Relaxed crystal structures

TiVRu2 (Fm-3m), relaxed in r2SCAN:
{"group": "Fm-3m", "cell": {"a": 6.056}, "sites": [["Ti", "4a", 0, 0, 0], ["V", "4b", 0.5, 0.5, 0.5], ["Ru", "8c", 0.25, 0.25, 0.25]]}

TiVCN (R3m), relaxed in r2SCAN:
{"group": "R3m", "cell": {"a": 2.972, "c": 14.597}, "sites": [["Ti", "3a", 0, 0, 0], ["V", "3a", 0, 0, 0.5038], ["C", "3a", 0, 0, 0.2494], ["N", "3a", 0, 0, 0.7524]]}

TiVC2 (Fd-3m), relaxed in r2SCAN:
{"group": "Fd-3m", "origin": 2, "cell": {"a": 8.461}, "sites": [["Ti", "16c", 0, 0, 0], ["V", "16d", 0.5, 0.5, 0.5], ["C", "32e", 0.2531, 0.2531, 0.2531]]}

TiVC2 (P63/mmc), relaxed in r2SCAN:
{"group": "P6_3/mmc", "cell": {"a": 2.995, "c": 9.782}, "sites": [["Ti", "2a", 0, 0, 0], ["V", "2d", "2/3", "1/3", 0.25], ["C", "4f", "1/3", "2/3", 0.1289]]}
